Relaxed crystal structures

FeIr3 (I4/mmm), relaxed in r2SCAN:
{"group": "I4/mmm", "cell": {"a": 4.582, "c": 5.403}, "sites": [["Fe", "2a", 0, 0, 0], ["Ir", "2b", 0, 0, 0.5], ["Ir", "4d", 0, 0.5, 0.25]]}

Co3Os (Fm-3m), relaxed in r2SCAN:
{"group": "Fm-3m", "cell": {"a": 5.797}, "sites": [["Os", "4a", 0, 0, 0], ["Co", "4b", 0.5, 0.5, 0.5], ["Co", "8c", 0.25, 0.25, 0.25]]}

Co3Ru (Fm-3m), relaxed in r2SCAN:
{"group": "Fm-3m", "cell": {"a": 5.777}, "sites": [["Ru", "4a", 0, 0, 0], ["Co", "4b", 0.5, 0.5, 0.5], ["Co", "8c", 0.25, 0.25, 0.25]]}
